Relaxed structures: Im-3m Cr(100) on Cmcm Hf3AlN(021)

8 cells of Cr(100) on 2 of Hf3AlN(021), with [012] along [100]; the film is strained by +1.2% and −1.9% in the plane and +0.4% along its normal. The learned potential PET-MAD placed the film on the substrate, for up to three pairs of terminations. DFT then relaxed up to 6 Å on each side of the interface, with the rest of the substrate held and the rest of the film rigid, and the same atoms of each slab alone.

The interface (12 Al, 64 Cr, 36 Hf and 12 N atoms), relaxed in r2SCAN+rVV10:
124
Lattice="-6.5896 0 0 1.6474 -10.4932 0 0 0 38.4" pbc="T T F"
N -3.293 -2.688 6.534
N 0.001 -2.688 6.534
Hf -3.294 -4.637 7.043
Hf 0 -4.637 7.043
Al -3.292 -9.539 7.321
Al 0.003 -9.539 7.321
Hf -4.941 -1.988 7.492
Hf -1.646 -1.988 7.492
Hf -4.942 -7.233 7.678
Hf -1.647 -7.233 7.678
N -3.296 -6.163 8.72
N -0.001 -6.163 8.72
Hf -4.943 -10.29 9.589
Hf -1.648 -10.29 9.589
Hf -4.944 -5.02 9.682
Hf -1.649 -5.02 9.682
Al -3.294 -2.699 9.844
Al 0.001 -2.699 9.844
Hf -3.293 -7.724 10.284
Hf 0.002 -7.724 10.284
N -3.295 -9.85 11.021
N 0 -9.85 11.021
Hf -4.942 -1.462 11.81
Hf -1.647 -1.462 11.81
Al -4.942 -6.462 12.195
Al -1.647 -6.462 12.195
Hf -3.295 -4.155 12.391
Hf 0 -4.155 12.391
Hf -4.942 -9.358 12.459
Hf -1.647 -9.358 12.459
N -4.942 -3.056 13.416
N -1.647 -3.056 13.416
Hf -3.295 -7.247 14.373
Hf 0 -7.247 14.373
Hf -3.295 -1.957 14.441
Hf 0 -1.957 14.441
Al -3.302 -10.136 14.596
Al -0.001 -10.149 14.608
Hf -4.926 -4.658 15.018
Hf -1.639 -4.627 15.056
N -4.952 -6.771 15.819
N -1.663 -6.759 15.821
Hf -1.658 -8.907 16.537
Hf -4.974 -8.912 16.552
Al 0.138 -3.42 17.035
Hf -4.922 -1.055 17.032
Al -3.3 -3.45 17.06
Hf -1.623 -1.131 17.068
Hf -3.33 -6.364 17.291
Hf -0.031 -6.285 17.255
N -4.943 -10.482 18.085
N -3.311 -0.037 18.081
Hf -3.308 -9.336 19.212
Hf -1.424 -4.085 19.216
Hf -0.11 -9.604 19.263
Hf -4.774 -4.452 19.352
Al -1.726 -6.916 19.533
Al -5.344 -7.254 19.585
Hf -3.357 -1.78 19.604
Hf 0.222 -1.51 19.651
Cr 0.015 -5.579 21.362
Cr -5.098 -9.467 21.545
Cr -3.766 -6.837 21.458
Cr -2.745 -4.152 21.527
Cr -1.211 -8.255 21.591
Cr -5.348 -2.963 21.584
Cr -1.511 -1.569 21.612
Cr -4.196 -0.28 21.597
Cr 0.76 -7.506 22.928
Cr -1.922 -6.209 22.933
Cr -4.634 -4.896 22.921
Cr -0.744 -3.592 22.937
Cr -0.508 -10.125 22.991
Cr -3.179 -8.824 22.971
Cr -3.418 -2.239 22.984
Cr -6.104 -0.971 22.972
Cr -3.895 -6.853 24.44
Cr 0.009 -5.549 24.426
Cr 1.449 -9.477 24.47
Cr -1.222 -8.167 24.472
Cr -2.678 -4.235 24.456
Cr -5.361 -2.929 24.472
Cr -1.446 -1.612 24.484
Cr -4.124 -0.296 24.487
Cr -0.511 -10.136 25.943
Cr -3.186 -8.82 25.937
Cr 0.73 -7.51 25.927
Cr -1.949 -6.199 25.925
Cr -4.63 -4.894 25.923
Cr -0.719 -3.581 25.93
Cr -3.399 -2.27 25.94
Cr -6.074 -0.955 25.939
Cr 1.446 -9.481 27.413
Cr -1.231 -8.169 27.413
Cr -3.908 -6.858 27.413
Cr 0.005 -5.546 27.413
Cr -2.672 -4.234 27.413
Cr -5.349 -2.923 27.413
Cr -1.437 -1.611 27.413
Cr -4.114 -0.299 27.413
Cr -0.51 -10.137 28.895
Cr -3.187 -8.825 28.895
Cr 0.725 -7.514 28.895
Cr -1.952 -6.202 28.895
Cr -4.629 -4.89 28.895
Cr -0.716 -3.579 28.895
Cr -3.393 -2.267 28.895
Cr -6.07 -0.955 28.895
Cr 1.446 -9.481 30.376
Cr -1.231 -8.169 30.376
Cr -3.908 -6.858 30.376
Cr 0.005 -5.546 30.376
Cr -2.672 -4.234 30.376
Cr -5.349 -2.923 30.376
Cr -1.437 -1.611 30.376
Cr -4.114 -0.299 30.376
Cr -0.51 -10.137 31.857
Cr -3.187 -8.825 31.857
Cr 0.725 -7.514 31.857
Cr -1.952 -6.202 31.857
Cr -4.629 -4.89 31.857
Cr -0.716 -3.579 31.857
Cr -3.393 -2.267 31.857
Cr -6.07 -0.955 31.857

The slab of Cmcm Hf3AlN(021) alone (12 Al, 36 Hf and 12 N atoms), relaxed in r2SCAN+rVV10:
60
Lattice="-6.5896 0 0 1.6474 -10.4932 0 0 0 26.88" pbc="T T F"
N -3.293 -2.688 6.873
N 0.001 -2.688 6.873
Hf -3.294 -4.637 7.382
Hf 0 -4.637 7.382
Al -3.292 -9.539 7.66
Al 0.003 -9.539 7.66
Hf -4.941 -1.988 7.831
Hf -1.646 -1.988 7.831
Hf -4.942 -7.233 8.017
Hf -1.647 -7.233 8.017
N -3.296 -6.163 9.06
N -0.001 -6.163 9.06
Hf -4.943 -10.29 9.928
Hf -1.648 -10.29 9.928
Hf -4.944 -5.02 10.021
Hf -1.649 -5.02 10.021
Al -3.294 -2.699 10.184
Al 0.001 -2.699 10.184
Hf -3.293 -7.724 10.623
Hf 0.002 -7.724 10.623
N -3.295 -9.85 11.361
N 0 -9.85 11.361
Hf -4.942 -1.462 12.149
Hf -1.647 -1.462 12.149
Al -4.942 -6.462 12.534
Al -1.647 -6.462 12.534
Hf -3.295 -4.155 12.731
Hf 0 -4.155 12.731
Hf -4.942 -9.358 12.798
Hf -1.647 -9.358 12.798
N -4.942 -3.056 13.755
N -1.647 -3.056 13.755
Hf -3.295 -7.247 14.713
Hf 0 -7.247 14.713
Hf -3.295 -1.957 14.78
Hf 0 -1.957 14.78
Al -3.295 -10.135 14.959
Al 0 -10.135 14.959
Hf -4.941 -4.644 15.382
Hf -1.646 -4.644 15.382
N -4.942 -6.786 16.159
N -1.647 -6.786 16.159
Hf -4.943 -8.918 16.923
Hf -1.648 -8.918 16.923
Al -3.294 -3.418 17.338
Al 0.001 -3.418 17.338
Hf -4.941 -1.129 17.407
Hf -1.647 -1.129 17.407
Hf -3.294 -6.292 17.615
Hf 0.001 -6.292 17.615
N -3.295 -0.084 18.482
N 0 -0.084 18.482
Hf -3.297 -9.525 19.504
Hf -0.003 -9.526 19.504
Hf -4.94 -4.203 19.456
Hf -1.644 -4.203 19.456
Al -4.944 -7.217 19.784
Al -1.647 -7.217 19.784
Hf -3.295 -1.673 20.019
Hf -0.001 -1.673 20.019

The strained slab of Im-3m Cr(100) alone (64 Cr atoms), relaxed in r2SCAN+rVV10:
64
Lattice="-6.5896 0 0 1.6474 -10.4932 0 0 0 24" pbc="T T F"
Cr 1.446 -9.466 6.819
Cr -1.23 -8.154 6.819
Cr -3.908 -6.842 6.819
Cr 0.005 -5.53 6.819
Cr -2.672 -4.219 6.819
Cr -5.349 -2.907 6.819
Cr -1.437 -1.596 6.819
Cr -4.114 -0.284 6.819
Cr -0.51 -10.121 8.29
Cr -3.187 -8.81 8.29
Cr 0.726 -7.498 8.29
Cr -1.951 -6.186 8.29
Cr -4.628 -4.875 8.29
Cr -0.716 -3.563 8.29
Cr -3.393 -2.251 8.29
Cr -6.07 -0.94 8.29
Cr 1.446 -9.466 9.783
Cr -1.23 -8.154 9.783
Cr -3.908 -6.842 9.783
Cr 0.005 -5.53 9.783
Cr -2.672 -4.219 9.783
Cr -5.349 -2.907 9.783
Cr -1.437 -1.596 9.783
Cr -4.114 -0.284 9.783
Cr -0.51 -10.121 11.263
Cr -3.187 -8.81 11.263
Cr 0.726 -7.498 11.263
Cr -1.951 -6.186 11.263
Cr -4.628 -4.875 11.263
Cr -0.716 -3.563 11.263
Cr -3.393 -2.251 11.263
Cr -6.07 -0.94 11.263
Cr 1.446 -9.466 12.741
Cr -1.23 -8.154 12.741
Cr -3.908 -6.842 12.741
Cr 0.005 -5.53 12.741
Cr -2.672 -4.219 12.741
Cr -5.349 -2.907 12.741
Cr -1.437 -1.596 12.741
Cr -4.114 -0.284 12.741
Cr -0.51 -10.121 14.222
Cr -3.187 -8.81 14.222
Cr 0.726 -7.498 14.222
Cr -1.951 -6.186 14.222
Cr -4.628 -4.875 14.222
Cr -0.716 -3.563 14.222
Cr -3.393 -2.251 14.222
Cr -6.07 -0.94 14.222
Cr 1.446 -9.466 15.703
Cr -1.23 -8.154 15.703
Cr -3.908 -6.842 15.703
Cr 0.005 -5.53 15.703
Cr -2.672 -4.219 15.703
Cr -5.349 -2.907 15.703
Cr -1.437 -1.596 15.703
Cr -4.114 -0.284 15.703
Cr -0.51 -10.121 17.184
Cr -3.187 -8.81 17.184
Cr 0.726 -7.498 17.184
Cr -1.951 -6.186 17.184
Cr -4.628 -4.875 17.184
Cr -0.716 -3.563 17.184
Cr -3.393 -2.251 17.184
Cr -6.07 -0.94 17.184

The slab of Cmcm Hf3AlN(021) alone (12 Al, 36 Hf and 12 N atoms), relaxed in r2SCAN+rVV10:
60
Lattice="-6.5896 0 0 1.6474 -10.4932 0 0 0 26.88" pbc="T T F"
Hf -4.944 -7.532 6.868
Hf -1.649 -7.532 6.868
Al -3.295 -2.01 7.035
Al 0 -2.01 7.035
Hf -3.297 -10.159 7.336
Hf -0.002 -10.159 7.336
Hf -3.295 -4.983 7.418
Hf 0 -4.983 7.418
N -4.944 -9.116 8.431
N -1.65 -9.116 8.431
Hf -4.941 -2.869 9.284
Hf -1.647 -2.869 9.284
Hf -3.297 -8.073 9.471
Hf -0.003 -8.073 9.471
Al -4.94 -5.766 9.565
Al -1.645 -5.766 9.565
Hf -3.294 -0.271 9.95
Hf 0.001 -0.271 9.95
N -3.294 -2.394 10.731
N 0.001 -2.394 10.731
Hf -3.293 -4.522 11.509
Hf 0.002 -4.522 11.509
Al -3.295 -9.518 11.91
Al 0 -9.518 11.91
Hf -4.942 -7.21 12.107
Hf -1.647 -7.21 12.107
Hf -4.942 -1.921 12.174
Hf -1.647 -1.921 12.174
N -3.295 -6.112 13.132
N 0 -6.112 13.132
Hf -4.942 -10.303 14.089
Hf -1.647 -10.303 14.089
Hf -4.942 -5.013 14.157
Hf -1.647 -5.013 14.157
Al -3.295 -2.705 14.353
Al 0 -2.705 14.353
Hf -3.295 -7.705 14.738
Hf 0 -7.705 14.738
N -3.296 -9.803 15.536
N -0.001 -9.803 15.536
Hf -4.943 -1.454 16.257
Hf -1.648 -1.454 16.257
Al -4.942 -6.472 16.688
Al -1.647 -6.472 16.688
Hf -3.293 -4.17 16.849
Hf 0.002 -4.17 16.849
Hf -4.942 -9.393 16.997
Hf -1.647 -9.393 16.996
N -4.941 -3.017 17.845
N -1.647 -3.017 17.845
Hf -3.296 -1.941 18.84
Hf -0.001 -1.941 18.84
Hf -3.296 -7.196 19.016
Hf -0.001 -7.196 19.016
Al -3.294 -10.176 19.212
Al -0.001 -10.176 19.212
Hf -4.941 -4.533 19.468
Hf -1.646 -4.533 19.468
N -4.943 -6.482 19.978
N -1.648 -6.482 19.978

The slab of Cmcm Hf3AlN(021) alone (12 Al, 36 Hf and 12 N atoms), relaxed in r2SCAN+rVV10:
60
Lattice="-6.5896 0 0 1.6474 -10.4932 0 0 0 26.88" pbc="T T F"
Hf -4.946 -2.779 6.936
Hf -1.651 -2.779 6.936
Hf -3.296 -8.073 7.037
Hf -0.001 -8.073 7.037
Al -4.939 -5.685 7.047
Al -1.644 -5.685 7.047
Hf -3.297 -0.253 7.596
Hf -0.002 -0.253 7.596
N -3.297 -2.4 8.355
N -0.003 -2.4 8.355
Hf -3.294 -4.491 9.14
Hf 0.001 -4.491 9.14
Al -3.291 -9.478 9.548
Al 0.004 -9.478 9.548
Hf -4.942 -7.186 9.619
Hf -1.647 -7.186 9.619
Hf -4.945 -1.898 9.763
Hf -1.651 -1.898 9.763
N -3.295 -6.107 10.713
N 0 -6.107 10.713
Hf -4.942 -10.315 11.674
Hf -1.647 -10.315 11.674
Hf -4.942 -5.013 11.731
Hf -1.647 -5.013 11.731
Al -3.295 -2.705 11.928
Al 0 -2.705 11.928
Hf -3.295 -7.705 12.312
Hf 0 -7.705 12.312
N -3.295 -9.83 13.09
N 0 -9.83 13.09
Hf -4.942 -1.462 13.867
Hf -1.647 -1.462 13.867
Al -4.942 -6.462 14.252
Al -1.647 -6.462 14.252
Hf -3.295 -4.155 14.448
Hf 0 -4.155 14.448
Hf -4.942 -9.358 14.516
Hf -1.647 -9.358 14.516
N -4.943 -3.049 15.473
N -1.648 -3.049 15.473
Hf -3.294 -7.244 16.421
Hf 0 -7.244 16.421
Hf -3.297 -1.986 16.512
Hf -0.002 -1.986 16.512
Al -3.294 -10.143 16.714
Al 0 -10.143 16.714
Hf -4.942 -4.649 17.035
Hf -1.647 -4.647 17.037
N -4.941 -6.744 17.844
N -1.647 -6.743 17.845
Hf -4.942 -8.902 18.715
Hf -1.647 -8.902 18.715
Al -3.298 -3.505 19.11
Al 0.006 -3.505 19.11
Hf -3.295 -6.362 19.215
Hf 0.001 -6.362 19.215
Hf -4.939 -1.08 19.355
Hf -1.645 -1.082 19.355
N -3.292 -0.045 19.902
N 0.002 -0.045 19.902
